Relaxed point defects in Y3Si6N11 (P4bm)

Each is one defect in a periodic cell, named by the atoms that it adds and removes. Nearby atoms may have rearranged, and its site needn't be the most stable one. Unless it was free, the lattice is the bulk crystal's, which may come from another functional.

One N vacancy (N43Si24Y12, charge +3), loosely relaxed in r2SCAN:
79
Lattice="0 0 9.7004 9.8998 0 0 0 9.8998 0" pbc="T T T"
Si 3.821 1.202 0.184
Si 8.733 3.8 0.214
Si 1.188 6.137 0.244
Si 6.148 8.736 0.237
N 4.999 0.045 0.409
N 9.894 4.973 0.39
N 2.28 0.675 0.833
N 9.206 2.223 0.902
N 4.092 2.772 0.874
N 7.16 4.105 0.873
N 2.734 5.681 0.879
N 5.722 7.176 0.863
N 0.808 7.703 0.884
N 7.714 9.13 0.884
Si 2.437 0.473 2.469
Si 8.733 2.099 2.487
Si 4.104 2.923 2.598
Si 6.949 4.18 2.578
Si 2.865 5.723 2.608
Si 5.707 7.034 2.579
Si 0.743 7.815 2.594
Si 7.857 9.057 2.596
N 8.222 0.735 3.245
N 5.71 3.125 3.179
N 6.689 5.737 3.181
N 4.132 6.764 3.18
N 9.091 8.048 3.22
N 3.088 4.152 3.272
N 1.663 9.167 3.251
N 3.382 1.505 3.369
N 8.372 3.467 3.384
N 1.503 6.485 3.386
N 6.441 8.413 3.372
Y 4.957 4.964 4.735
Y 8.036 6.72 4.821
Y 6.666 1.839 4.916
Y 3.194 8.024 4.891
Y 9.867 9.802 4.886
Si 3.724 1.174 5.08
Si 8.747 3.76 5.081
Si 1.139 6.173 5.053
Si 6.111 8.733 5.06
N -0.001 4.963 5.237
N 4.907 9.897 5.191
Y 1.913 3.387 5.295
N 2.168 0.866 5.736
N 9.216 2.223 5.699
N 4.241 2.711 5.705
N 7.184 4.147 5.719
N 2.694 5.714 5.721
N 5.681 7.181 5.713
N 0.793 7.705 5.741
N 7.663 9.114 5.724
Si 9.157 2.072 7.437
Si 4.195 2.874 7.426
Si 7.042 4.187 7.44
Si 2.874 5.735 7.442
Si 5.748 7.022 7.438
Si 7.828 9.116 7.443
Si 2.075 0.796 7.457
Si 0.796 7.837 7.46
N 3.085 4.111 7.918
N 8.124 0.803 7.991
N 5.74 3.207 8.027
N 6.787 5.764 8.011
N 4.179 6.689 8.019
N 9.122 8.133 8.035
N 1.816 9.112 8.015
N 0.812 1.803 8.072
N 3.492 1.491 8.21
N 8.413 3.44 8.237
N 6.443 8.417 8.238
N 1.515 6.46 8.253
Y 6.745 1.803 9.537
Y 1.833 3.21 9.642
Y 4.967 4.965 9.59
Y 8.117 6.781 9.637
Y 3.185 8.068 9.594
Y 0.018 9.877 9.581

One N vacancy (N43Si24Y12, charge -3), loosely relaxed in r2SCAN:
79
Lattice="0 0 9.7004 9.8998 0 0 0 9.8998 0" pbc="T T T"
Y 6.83 1.814 0.017
Y 1.751 3.089 0.079
Si 3.825 1.171 0.176
Si 1.191 6.138 0.24
Si 6.173 8.735 0.25
Si 8.732 3.785 0.269
N 5.101 0.102 0.377
N 9.873 5.004 0.382
N 2.364 0.533 0.765
N 9.172 2.234 0.848
N 4.085 2.74 0.862
N 7.172 4.174 0.911
N 2.745 5.763 0.893
N 5.763 7.183 0.903
N 0.786 7.681 0.899
N 7.737 9.09 0.897
Si 1.781 0.74 2.42
Si 9.613 1.886 2.554
Si 4.097 2.875 2.574
Si 7.021 4.099 2.635
Si 2.923 5.793 2.609
Si 5.741 7.022 2.62
Si 0.788 7.815 2.624
Si 7.916 9.099 2.614
N 5.723 3.034 3.125
N 8.264 0.762 3.186
N 3.293 4.256 3.189
N 6.662 5.685 3.217
N 4.152 6.851 3.19
N 9.101 7.992 3.201
N 1.795 9.076 3.219
N 3.189 1.579 3.348
N 1.508 6.417 3.404
N 6.5 8.388 3.404
N 8.377 3.413 3.459
Y 1.526 3.075 4.354
Y 6.843 1.777 4.701
Y 4.9 4.918 4.768
Y 8.063 6.747 4.829
Y 3.095 8.154 4.84
Y 9.893 9.888 4.781
Si 3.687 1.239 5.021
N 4.872 0.013 5.092
Si 8.677 3.793 5.108
Si 1.182 6.114 5.103
Si 6.088 8.749 5.068
N 9.828 5.014 5.26
N 2.176 0.779 5.719
N 4.211 2.729 5.714
N 0.761 7.674 5.735
N 7.626 9.175 5.748
N 9.115 2.243 5.768
N 7.126 4.18 5.772
N 2.756 5.814 5.761
N 5.727 7.194 5.757
Si 2.053 0.808 7.434
Si 4.16 2.895 7.426
Si 0.781 7.842 7.444
Si 9.121 2.073 7.479
Si 6.993 4.152 7.484
Si 2.903 5.756 7.468
Si 5.737 7.022 7.472
Si 7.834 9.132 7.461
N 9.099 8.092 8.018
N 1.797 9.112 7.995
N 8.106 0.796 8.06
N 0.787 1.783 8.073
N 5.726 3.152 8.085
N 3.191 4.188 8.056
N 6.731 5.736 8.065
N 4.17 6.772 8.076
N 3.473 1.488 8.192
N 8.39 3.456 8.271
N 1.511 6.471 8.255
N 6.466 8.396 8.26
Y 4.926 4.944 9.607
Y 0.034 0.042 9.684
Y 8.116 6.769 9.666
Y 3.09 8.168 9.679

One N vacancy (N43Si24Y12, charge +1), loosely relaxed in r2SCAN:
79
Lattice="0 0 9.7004 9.8998 0 0 0 9.8998 0" pbc="T T T"
Si 8.735 3.772 0.236
Si 1.178 6.138 0.238
Si 6.12 8.724 0.242
Si 3.755 1.184 0.254
N 9.878 4.983 0.397
N 4.908 9.876 0.424
N 2.158 0.856 0.887
N 9.214 2.226 0.879
N 4.152 2.747 0.888
N 7.161 4.105 0.878
N 2.737 5.732 0.88
N 5.76 7.147 0.868
N 0.802 7.707 0.875
N 7.679 9.147 0.877
Si 1.948 0.849 2.587
Si 9.222 2.025 2.593
Si 4.126 2.908 2.602
Si 7.01 4.105 2.592
Si 2.898 5.77 2.595
Si 5.752 7 2.584
Si 0.76 7.847 2.589
Si 7.87 9.076 2.592
N 8.255 0.733 3.205
N 5.727 3.092 3.193
N 3.149 4.199 3.215
N 6.713 5.684 3.185
N 4.17 6.782 3.174
N 9.083 8.007 3.183
N 1.661 9.199 3.213
N 3.279 1.597 3.419
N 8.423 3.394 3.384
N 1.541 6.518 3.399
N 6.474 8.38 3.38
Y 4.969 4.951 4.747
Y 6.796 1.776 4.793
Y 8.054 6.715 4.804
Y 3.134 8.111 4.775
Y 9.87 9.822 4.841
Y 1.904 3.28 4.995
N 4.926 0.013 5.131
Si 3.736 1.188 5.069
Si 8.749 3.758 5.067
Si 1.17 6.154 5.069
Si 6.111 8.721 5.055
N 0.005 4.962 5.205
N 2.191 0.791 5.734
N 9.182 2.211 5.709
N 4.161 2.734 5.739
N 7.188 4.144 5.718
N 2.71 5.68 5.724
N 5.713 7.172 5.721
N 0.8 7.697 5.741
N 7.655 9.139 5.726
Si 9.132 2.067 7.439
Si 7.029 4.158 7.441
Si 2.881 5.726 7.446
Si 5.737 7.015 7.442
Si 7.82 9.121 7.448
Si 2.072 0.784 7.457
Si 4.173 2.873 7.46
Si 0.794 7.837 7.462
N 8.109 0.8 8.019
N 0.799 1.793 8.032
N 5.746 3.161 8.038
N 3.149 4.147 8.021
N 6.757 5.74 8.016
N 4.164 6.723 8.026
N 9.109 8.12 8.022
N 1.802 9.111 8.048
N 8.413 3.444 8.24
N 1.503 6.448 8.242
N 6.437 8.408 8.242
N 3.46 1.49 8.251
Y 0.007 0.008 9.576
Y 6.757 1.804 9.642
Y 1.793 3.157 9.635
Y 4.958 4.94 9.585
Y 8.101 6.766 9.636
Y 3.165 8.068 9.635

One N vacancy (N43Si24Y12, charge -1), loosely relaxed in r2SCAN:
79
Lattice="0 0 9.7004 9.8998 0 0 0 9.8998 0" pbc="T T T"
Si 3.659 0.921 0.243
Si 8.714 3.788 0.231
Si 1.182 6.109 0.232
Si 6.244 8.982 0.25
N 9.894 4.952 0.401
N 1.986 1.002 0.924
N 9.057 2.232 0.894
N 4.269 2.533 0.863
N 7.153 4.24 0.865
N 2.741 5.655 0.868
N 5.619 7.374 0.866
N 0.846 7.667 0.897
N 7.915 8.878 0.928
Si 1.988 0.843 2.619
Si 9.085 2.065 2.606
Si 4.183 2.826 2.56
Si 6.999 4.186 2.581
Si 2.898 5.712 2.582
Si 5.712 7.074 2.561
Si 0.814 7.831 2.609
Si 7.912 9.049 2.62
N 3.176 4.128 3.144
N 6.721 5.771 3.142
N 8.111 0.756 3.174
N 5.739 3.162 3.18
N 4.158 6.734 3.183
N 1.788 9.139 3.181
N 0.733 1.825 3.28
N 9.167 8.071 3.285
N 3.419 1.496 3.393
N 8.361 3.448 3.394
N 1.533 6.444 3.394
N 6.48 8.4 3.397
Y 4.948 4.95 4.72
Y 6.763 1.796 4.782
Y 1.834 3.164 4.819
Y 8.061 6.734 4.82
Y 3.137 8.096 4.791
Y 0 9.897 4.77
Si 3.761 1.169 5.076
Si 8.712 3.777 5.076
Si 1.185 6.12 5.077
Si 6.135 8.73 5.078
N 4.949 0.001 5.211
N 0.001 4.945 5.223
N 2.209 0.761 5.722
N 9.048 2.215 5.74
N 4.162 2.724 5.726
N 7.166 4.237 5.714
N 2.731 5.664 5.715
N 5.729 7.177 5.728
N 0.846 7.679 5.742
N 7.687 9.137 5.724
Si 2.056 0.781 7.442
Si 7.012 4.195 7.433
Si 2.88 5.705 7.435
Si 7.836 9.117 7.444
Si 9.1 2.068 7.458
Si 4.155 2.861 7.452
Si 5.737 7.04 7.455
Si 0.793 7.827 7.459
N 0.793 1.826 8.004
N 5.734 3.186 7.998
N 3.17 4.145 8.047
N 6.724 5.755 8.048
N 4.158 6.714 8.001
N 9.1 8.071 8.006
N 8.123 0.779 8.061
N 1.77 9.118 8.059
N 3.454 1.465 8.221
N 8.385 3.466 8.235
N 1.506 6.431 8.236
N 6.436 8.438 8.224
Y 6.697 1.885 9.636
Y 4.944 4.951 9.558
Y 3.197 8.015 9.644
Y 9.899 9.897 9.607
Y 1.837 3.116 9.681
Y 8.059 6.774 9.683

One N vacancy (N43Si24Y12, charge +2, atomic moments summing to 0.5 μB), loosely relaxed in r2SCAN:
79
Lattice="0 0 9.7004 9.8998 0 0 0 9.8998 0" pbc="T T T"
Si 3.797 1.197 0.209
Si 8.735 3.792 0.227
Si 1.184 6.14 0.24
Si 6.135 8.731 0.235
N 4.97 0.027 0.408
N 9.886 4.984 0.393
N 2.226 0.752 0.85
N 9.207 2.233 0.89
N 4.11 2.764 0.879
N 7.162 4.121 0.871
N 2.736 5.71 0.88
N 5.729 7.168 0.864
N 0.811 7.709 0.882
N 7.699 9.13 0.878
Si 2.227 0.636 2.52
Si 9.028 2.069 2.569
Si 4.115 2.924 2.594
Si 6.981 4.147 2.58
Si 2.879 5.745 2.601
Si 5.727 7.017 2.581
Si 0.752 7.823 2.593
Si 7.859 9.072 2.592
N 8.211 0.742 3.219
N 5.713 3.122 3.179
N 3.111 4.173 3.24
N 6.708 5.717 3.181
N 4.151 6.765 3.181
N 9.092 8.045 3.204
N 1.686 9.157 3.242
N 3.341 1.552 3.396
N 8.381 3.436 3.395
N 1.516 6.491 3.394
N 6.457 8.396 3.376
Y 4.966 4.955 4.738
Y 6.73 1.818 4.838
Y 8.049 6.722 4.808
Y 3.18 8.049 4.851
Y 9.866 9.82 4.854
Si 3.734 1.179 5.085
Y 1.906 3.329 5.108
Si 8.742 3.763 5.081
Si 1.154 6.16 5.066
Si 6.113 8.729 5.058
N 0.005 4.956 5.23
N 4.91 9.896 5.165
N 2.174 0.843 5.733
N 9.186 2.214 5.706
N 4.205 2.724 5.722
N 7.178 4.143 5.723
N 2.704 5.696 5.721
N 5.693 7.177 5.714
N 0.791 7.699 5.74
N 7.662 9.123 5.726
Si 9.137 2.068 7.441
Si 4.184 2.875 7.444
Si 7.03 4.168 7.446
Si 2.875 5.727 7.444
Si 5.74 7.016 7.437
Si 7.822 9.118 7.447
Si 2.068 0.793 7.455
Si 0.793 7.837 7.459
N 8.112 0.8 8.012
N 5.741 3.181 8.044
N 3.12 4.13 7.977
N 6.767 5.75 8.012
N 4.169 6.706 8.02
N 9.114 8.126 8.028
N 1.811 9.112 8.024
N 0.797 1.792 8.056
N 3.47 1.492 8.227
N 8.412 3.443 8.241
N 1.509 6.456 8.247
N 6.439 8.407 8.238
Y 6.76 1.802 9.612
Y 1.81 3.18 9.638
Y 4.955 4.95 9.587
Y 8.103 6.766 9.635
Y 3.173 8.069 9.614
Y 0.007 9.885 9.575

One N vacancy (N43Si24Y12, charge -2, atomic moments summing to 0.5 μB), loosely relaxed in r2SCAN:
79
Lattice="0 0 9.7004 9.8998 0 0 0 9.8998 0" pbc="T T T"
Y 1.773 3.118 0.014
Si 3.824 1.182 0.188
Si 1.191 6.15 0.247
Si 8.736 3.795 0.272
Si 6.172 8.741 0.251
N 5.095 0.109 0.377
N 9.859 5.03 0.382
N 2.346 0.572 0.778
N 9.237 2.27 0.883
N 4.072 2.756 0.863
N 7.157 4.144 0.896
N 2.746 5.754 0.89
N 5.759 7.187 0.895
N 0.808 7.702 0.9
N 7.735 9.115 0.896
Si 1.79 0.711 2.436
Si 9.525 1.967 2.621
Si 4.071 2.879 2.578
Si 6.992 4.088 2.616
Si 2.911 5.78 2.607
Si 5.746 7.017 2.61
Si 0.799 7.828 2.623
Si 7.922 9.105 2.611
N 5.692 3.044 3.14
N 8.278 0.766 3.211
N 3.226 4.233 3.208
N 6.675 5.679 3.201
N 4.162 6.817 3.193
N 9.111 8.005 3.203
N 3.172 1.574 3.346
N 1.81 9.079 3.251
N 8.348 3.38 3.429
N 1.513 6.434 3.401
N 6.506 8.385 3.399
Y 1.637 3.075 4.596
Y 6.834 1.775 4.708
Y 4.905 4.917 4.744
Y 8.061 6.733 4.813
Y 3.122 8.114 4.845
Y 0 9.865 4.791
Si 3.69 1.204 5.005
N 4.883 0.005 5.095
Si 8.689 3.774 5.074
Si 1.171 6.12 5.088
Si 6.103 8.742 5.064
N 9.853 4.979 5.228
N 2.17 0.787 5.722
N 4.136 2.733 5.697
N 5.724 7.189 5.745
N 0.752 7.669 5.739
N 7.639 9.169 5.747
N 9.133 2.241 5.759
N 7.141 4.17 5.75
N 2.736 5.777 5.752
Si 2.054 0.803 7.439
Si 4.15 2.891 7.416
Si 9.124 2.076 7.473
Si 7.002 4.153 7.466
Si 2.894 5.755 7.462
Si 5.739 7.023 7.464
Si 0.781 7.841 7.45
Si 7.839 9.131 7.464
N 5.722 3.15 8.048
N 3.174 4.181 8.045
N 9.104 8.101 8.029
N 1.801 9.112 7.998
N 8.116 0.799 8.057
N 0.797 1.802 8.058
N 6.735 5.736 8.051
N 4.168 6.762 8.059
N 3.466 1.495 8.201
N 8.391 3.452 8.273
N 1.512 6.473 8.258
N 6.466 8.399 8.258
Y 4.929 4.948 9.6
Y 0.043 0.056 9.698
Y 6.826 1.813 9.69
Y 8.115 6.777 9.658
Y 3.103 8.165 9.669

One Y vacancy (N44Si24Y11, charge -3), loosely relaxed in r2SCAN:
79
Lattice="0 0 9.7004 9.8998 0 0 0 9.8998 0" pbc="T T T"
Y 1.735 3.12 0.036
Y 8.071 6.688 0.037
Y 3.133 8.082 0.008
Si 3.821 1.178 0.238
Si 8.648 3.698 0.171
Si 1.15 6.101 0.232
Si 6.129 8.771 0.237
N 9.875 4.925 0.345
N 4.762 9.712 0.494
N 2.196 0.806 0.87
N 9.295 2.27 0.878
N 4.052 2.769 0.901
N 7.22 4.347 0.877
N 2.712 5.716 0.902
N 5.755 7.148 0.871
N 0.766 7.663 0.902
N 7.719 9.003 0.901
Si 2.057 0.796 2.579
Si 9.136 2.06 2.56
Si 4.134 2.903 2.596
Si 7.01 4.187 2.559
Si 2.886 5.734 2.608
Si 5.745 7.008 2.58
Si 0.784 7.836 2.608
Si 7.852 9.085 2.596
N 8.144 0.767 3.176
N 0.791 1.785 3.228
N 5.716 3.196 3.176
N 3.134 4.171 3.235
N 6.735 5.741 3.228
N 4.169 6.741 3.185
N 9.12 8.085 3.235
N 1.79 9.119 3.185
N 3.439 1.505 3.393
N 8.376 3.427 3.363
N 1.527 6.477 3.417
N 6.454 8.389 3.393
Y 6.779 1.831 4.732
Y 9.891 0 4.771
Y 4.949 4.942 4.771
Y 3.143 8.093 4.809
Y 1.792 3.115 4.86
Y 8.065 6.742 4.86
Si 8.733 3.784 5.042
Si 3.77 1.176 5.077
Si 1.191 6.141 5.097
Si 6.126 8.72 5.077
N 4.984 0.035 5.206
N 0.012 4.962 5.201
N 2.237 0.72 5.74
N 9.152 2.241 5.682
N 4.104 2.739 5.717
N 7.19 4.205 5.682
N 5.67 7.188 5.74
N 7.689 9.054 5.716
N 2.744 5.753 5.752
N 0.803 7.694 5.752
Si 9.148 2.082 7.42
Si 4.13 2.918 7.447
Si 7.032 4.2 7.419
Si 7.866 9.08 7.446
Si 2.085 0.8 7.473
Si 2.881 5.721 7.481
Si 5.749 7.035 7.473
Si 0.771 7.832 7.481
N 8.339 0.7 7.916
N 5.649 3.392 7.915
N 0.857 1.89 7.984
N 3.046 4.131 8.04
N 6.84 5.809 7.984
N 9.082 7.998 8.039
N 8.433 3.484 8.149
N 4.184 6.696 8.067
N 1.747 9.134 8.067
N 3.514 1.471 8.227
N 6.42 8.464 8.226
N 1.517 6.468 8.256
Y 9.814 0.046 9.572
Y 4.995 4.865 9.573

One Y vacancy (N44Si24Y11, charge -2, atomic moments summing to 0.7 μB), loosely relaxed in r2SCAN:
79
Lattice="0 0 9.7004 9.8998 0 0 0 9.8998 0" pbc="T T T"
Y 3.143 8.092 0.027
Y 1.742 3.121 0.058
Y 8.071 6.694 0.061
Si 3.823 1.18 0.242
Si 8.637 3.687 0.195
Si 1.147 6.098 0.216
Si 6.129 8.775 0.242
N 9.864 4.914 0.282
N 4.766 9.718 0.496
N 2.197 0.807 0.868
N 9.302 2.269 0.883
N 4.05 2.774 0.898
N 7.218 4.354 0.882
N 2.697 5.703 0.897
N 5.756 7.149 0.868
N 0.752 7.648 0.898
N 7.722 9.003 0.898
Si 2.062 0.794 2.581
Si 9.14 2.063 2.567
Si 4.135 2.9 2.594
Si 7.012 4.192 2.566
Si 2.877 5.73 2.605
Si 5.743 7.013 2.58
Si 0.779 7.827 2.606
Si 7.849 9.085 2.594
N 8.151 0.766 3.172
N 0.795 1.783 3.227
N 5.714 3.204 3.171
N 3.135 4.169 3.232
N 6.733 5.746 3.227
N 4.163 6.739 3.172
N 9.118 8.086 3.231
N 1.788 9.113 3.172
N 3.444 1.503 3.391
N 8.381 3.432 3.364
N 1.518 6.467 3.413
N 6.451 8.394 3.391
Y 6.774 1.826 4.706
Y 1.796 3.116 4.85
Y 4.944 4.953 4.763
Y 3.145 8.096 4.798
Y 0.002 9.894 4.762
Y 8.066 6.748 4.85
Si 8.732 3.782 5.042
Si 3.774 1.177 5.076
Si 1.189 6.139 5.097
Si 6.127 8.725 5.075
N 4.991 0.042 5.207
N 0.009 4.959 5.217
N 2.243 0.718 5.74
N 9.149 2.237 5.683
N 4.116 2.74 5.718
N 7.187 4.201 5.683
N 2.747 5.754 5.747
N 5.667 7.194 5.74
N 0.803 7.696 5.747
N 7.69 9.066 5.718
Si 9.164 2.066 7.406
Si 4.126 2.91 7.442
Si 7.017 4.215 7.406
Si 7.858 9.076 7.441
Si 2.098 0.79 7.469
Si 2.889 5.728 7.471
Si 5.74 7.048 7.468
Si 0.778 7.839 7.471
N 8.353 0.697 7.938
N 5.647 3.405 7.938
N 0.858 1.878 7.985
N 3.065 4.136 8.037
N 6.831 5.811 7.984
N 9.085 8.014 8.035
N 4.186 6.693 8.08
N 1.745 9.135 8.08
N 3.518 1.472 8.228
N 8.389 3.439 8.166
N 1.519 6.469 8.243
N 6.42 8.469 8.228
Y 9.834 0.037 9.618
Y 4.985 4.884 9.619

One Si vacancy (N44Si23Y12, charge -4), loosely relaxed in r2SCAN:
79
Lattice="0 0 9.7004 9.8998 0 0 0 9.8998 0" pbc="T T T"
Y 1.808 3.941 0.039
Y 8.896 6.754 0.038
Si 3.737 1.176 0.222
Si 6.127 8.686 0.222
Si 8.641 3.692 0.297
N 5.068 0.117 0.419
N 9.777 4.827 0.641
N 2.255 0.644 0.9
N 8.935 2.073 0.9
N 4.098 2.753 0.885
N 7.023 3.988 0.899
N 3.017 5.674 0.911
N 5.593 7.205 0.9
N 0.723 7.968 0.911
N 7.705 9.044 0.884
Si 2.046 0.763 2.582
Si 9.043 1.99 2.595
Si 4.109 2.89 2.589
Si 6.94 4.094 2.595
Si 2.938 5.741 2.576
Si 5.713 6.995 2.582
Si 0.792 7.888 2.577
Si 7.84 9.059 2.589
N 8.073 0.721 3.248
N 0.74 1.765 3.163
N 5.671 3.124 3.248
N 3.125 4.16 3.235
N 6.716 5.69 3.163
N 9.11 8.074 3.234
N 1.531 6.481 3.328
N 4.183 6.734 3.29
N 1.786 9.132 3.289
N 3.395 1.516 3.401
N 8.317 3.368 3.405
N 6.466 8.345 3.401
Y 1.793 3.117 4.8
Y 4.924 4.941 4.767
Y 8.067 6.744 4.8
Y 3.126 8.075 4.838
Y 9.891 9.875 4.766
Y 6.747 1.798 4.854
Si 1.178 6.128 4.997
Si 3.755 1.172 5.074
Si 8.712 3.763 5.057
N 9.894 4.944 5.133
Si 6.122 8.705 5.073
N 4.921 9.871 5.189
N 2.197 0.823 5.73
N 9.132 2.231 5.731
N 4.194 2.71 5.724
N 7.18 4.184 5.73
N 2.726 5.716 5.656
N 5.772 7.148 5.729
N 0.765 7.676 5.656
N 7.66 9.144 5.724
Si 2.87 5.769 7.385
Si 0.817 7.821 7.385
Si 2.073 0.821 7.467
Si 9.138 2.087 7.465
Si 4.178 2.872 7.451
Si 7.035 4.189 7.465
Si 5.769 7.023 7.466
Si 7.82 9.129 7.451
N 8.099 0.813 8.001
N 0.811 1.839 8.039
N 5.763 3.148 8.001
N 3.22 4.2 7.952
N 6.786 5.761 8.04
N 4.164 6.756 7.962
N 9.147 8.17 7.952
N 1.802 9.116 7.964
N 1.465 6.417 8.117
N 3.517 1.452 8.195
N 8.412 3.464 8.245
N 6.401 8.467 8.194
Y 0.051 0.081 9.581
Y 6.699 1.749 9.648
Y 5.027 5.001 9.581
Y 2.859 7.808 9.685

One Si vacancy (N44Si23Y12, charge -3, atomic moments summing to 0.7 μB), loosely relaxed in r2SCAN:
79
Lattice="0 0 9.7004 9.8998 0 0 0 9.8998 0" pbc="T T T"
Y 1.911 3.697 0.027
Y 8.648 6.861 0.027
Si 3.734 1.158 0.232
Si 6.108 8.683 0.232
Si 8.632 3.682 0.267
N 5.036 0.086 0.44
N 9.82 4.869 0.459
N 2.21 0.75 0.901
N 8.982 2.122 0.913
N 4.144 2.735 0.886
N 7.072 4.035 0.913
N 2.994 5.606 0.888
N 5.7 7.16 0.901
N 0.655 7.945 0.888
N 7.686 9.094 0.886
Si 2.039 0.778 2.595
Si 9.061 2.012 2.615
Si 4.133 2.881 2.599
Si 6.962 4.111 2.615
Si 2.927 5.716 2.554
Si 5.728 6.989 2.595
Si 0.767 7.877 2.555
Si 7.831 9.083 2.599
N 8.075 0.748 3.243
N 0.748 1.781 3.19
N 5.698 3.124 3.242
N 3.133 4.144 3.233
N 6.732 5.698 3.19
N 9.094 8.081 3.233
N 1.513 6.462 3.312
N 4.176 6.724 3.254
N 1.775 9.125 3.254
N 3.411 1.506 3.397
N 8.358 3.409 3.397
N 6.455 8.361 3.397
Y 1.806 3.129 4.827
Y 4.935 4.948 4.757
Y 8.079 6.756 4.828
Y 3.127 8.076 4.795
Y 9.898 9.885 4.756
Y 6.749 1.8 4.868
Si 1.179 6.129 4.998
Si 3.759 1.17 5.074
Si 8.718 3.769 5.067
Si 6.12 8.71 5.074
N 9.898 4.949 5.17
N 4.924 9.874 5.202
N 2.732 5.706 5.649
N 0.756 7.682 5.649
N 2.203 0.826 5.736
N 9.129 2.232 5.738
N 4.215 2.704 5.728
N 7.181 4.179 5.738
N 5.774 7.154 5.736
N 7.654 9.165 5.728
Si 2.867 5.749 7.381
Si 0.799 7.818 7.381
Si 2.067 0.825 7.469
Si 9.151 2.09 7.464
Si 4.194 2.863 7.451
Si 7.039 4.202 7.464
Si 5.774 7.017 7.469
Si 7.812 9.145 7.451
N 3.195 4.168 7.949
N 9.117 8.145 7.949
N 8.113 0.823 8.023
N 0.826 1.877 8.047
N 5.772 3.164 8.022
N 6.826 5.776 8.047
N 4.182 6.699 7.975
N 1.748 9.133 7.976
N 1.475 6.425 8.095
N 3.512 1.458 8.211
N 8.428 3.479 8.246
N 6.406 8.462 8.21
Y 0.052 0.083 9.599
Y 5.033 5.003 9.598
Y 6.676 1.728 9.687
Y 2.77 7.72 9.67

One interstitial N atom (N45Si24Y12, charge +1), loosely relaxed in r2SCAN:
81
Lattice="0 0 9.7004 9.8998 0 0 0 9.8998 0" pbc="T T T"
Y 6.73 1.776 0.03
Si 3.741 1.131 0.22
Si 8.719 3.766 0.204
Si 1.166 6.112 0.24
Si 6.084 8.687 0.22
N 4.81 9.757 0.343
N 9.894 4.938 0.379
N 2.165 0.807 0.878
N 9.158 2.219 0.858
N 4.205 2.676 0.868
N 7.173 4.206 0.857
N 2.724 5.698 0.887
N 5.76 7.111 0.88
N 0.748 7.67 0.887
N 7.629 9.152 0.868
N 6.591 1.639 2.349
Si 2.028 0.751 2.591
Si 9.096 2.119 2.571
Si 4.212 2.792 2.576
Si 7.073 4.143 2.571
Si 2.908 5.729 2.599
Si 5.705 6.976 2.592
Si 0.781 7.854 2.599
Si 7.745 9.159 2.576
N 7.765 0.985 3.096
N 5.938 2.814 3.096
N 0.701 1.677 3.227
N 3.361 4.164 3.195
N 6.632 5.648 3.226
N 4.132 6.781 3.202
N 9.117 8.309 3.196
N 1.835 9.077 3.201
N 8.495 3.541 3.34
N 3.391 1.501 3.394
N 1.467 6.414 3.38
N 6.453 8.339 3.395
Y 1.83 3.142 4.775
Y 4.94 5.006 4.839
Y 8.094 6.778 4.775
Y 3.136 8.083 4.824
Y 0.06 9.886 4.841
Si 3.753 1.157 5.069
Si 8.714 3.761 5.062
Si 1.161 6.107 5.083
Si 6.109 8.701 5.07
Y 6.69 1.74 5.213
N 4.936 9.883 5.242
N 9.889 4.935 5.278
N 2.203 0.783 5.727
N 9.084 2.189 5.712
N 4.199 2.704 5.717
N 7.142 4.131 5.712
N 2.726 5.713 5.722
N 5.737 7.15 5.728
N 0.766 7.671 5.722
N 7.656 9.147 5.717
Si 9.103 2.061 7.442
Si 4.157 2.869 7.448
Si 7.014 4.15 7.442
Si 2.87 5.722 7.45
Si 0.775 7.817 7.45
Si 7.821 9.104 7.448
Si 2.056 0.777 7.45
Si 5.73 7.002 7.451
N 8.085 0.787 8.005
N 0.775 1.776 8.019
N 5.74 3.131 8.005
N 3.151 4.145 8.021
N 6.73 5.721 8.02
N 4.154 6.724 8.025
N 9.098 8.098 8.02
N 1.777 9.1 8.025
N 3.432 1.493 8.234
N 8.41 3.457 8.213
N 1.494 6.44 8.244
N 6.446 8.378 8.235
Y 1.782 3.126 9.629
Y 4.95 4.928 9.582
Y 8.081 6.731 9.63
Y 9.88 9.898 9.583
Y 3.121 8.067 9.652

One interstitial N atom (N45Si24Y12, charge +3), loosely relaxed in r2SCAN:
81
Lattice="0 0 9.7004 9.8998 0 0 0 9.8998 0" pbc="T T T"
Si 8.757 3.806 0.142
Si 3.781 1.179 0.201
Si 1.198 6.145 0.234
Si 6.13 8.73 0.201
N 4.976 0.024 0.349
N 0.022 4.968 0.366
N 9.161 2.247 0.801
N 4.222 2.737 0.849
N 7.199 4.211 0.801
N 7.688 9.17 0.85
N 2.225 0.792 0.863
N 2.757 5.728 0.878
N 5.745 7.174 0.864
N 0.778 7.703 0.878
Si 9.168 2.213 2.501
Si 7.165 4.218 2.501
Si 2.059 0.739 2.576
Si 4.167 2.819 2.551
Si 2.915 5.755 2.596
Si 5.69 7.008 2.576
Si 0.805 7.863 2.596
Si 7.77 9.117 2.552
N 7.707 1.077 2.921
N 6.028 2.757 2.918
N 6.441 1.492 3.101
N 0.701 1.666 3.179
N 3.377 4.184 3.19
N 6.618 5.65 3.18
N 4.136 6.801 3.208
N 9.134 8.326 3.19
N 1.851 9.084 3.209
N 8.539 3.588 3.287
N 3.424 1.504 3.372
N 1.463 6.412 3.367
N 6.455 8.373 3.372
Y 1.831 3.163 4.784
Y 4.945 5.03 4.836
Y 8.114 6.78 4.785
Y 0.081 9.892 4.836
Y 3.133 8.081 4.853
Si 3.769 1.162 5.048
Si 8.692 3.74 5.032
Si 6.113 8.717 5.048
Si 1.154 6.102 5.071
N 9.877 4.924 5.261
N 4.901 9.849 5.33
N 2.202 0.833 5.707
N 9.091 2.187 5.69
N 4.234 2.703 5.706
N 7.139 4.139 5.69
N 2.72 5.702 5.715
N 5.784 7.151 5.708
N 0.753 7.667 5.715
N 7.654 9.183 5.706
Y 6.596 1.647 5.943
Si 2.081 0.787 7.429
Si 9.158 2.097 7.417
Si 4.164 2.894 7.431
Si 7.049 4.207 7.417
Si 2.888 5.753 7.435
Si 5.74 7.029 7.429
Si 0.805 7.837 7.435
Si 7.845 9.113 7.432
N 7.998 0.862 7.914
N 5.813 3.049 7.915
N 0.79 1.766 8.023
N 3.218 4.184 8.023
N 6.72 5.739 8.023
N 4.162 6.773 8
N 9.136 8.168 8.022
N 1.825 9.11 8.001
N 3.448 1.522 8.221
N 8.45 3.498 8.163
N 1.511 6.459 8.237
N 6.472 8.397 8.221
Y 0.046 0 9.587
Y 1.824 3.168 9.607
Y 4.952 4.996 9.587
Y 8.118 6.774 9.607
Y 3.157 8.104 9.639
Y 6.764 1.812 9.672
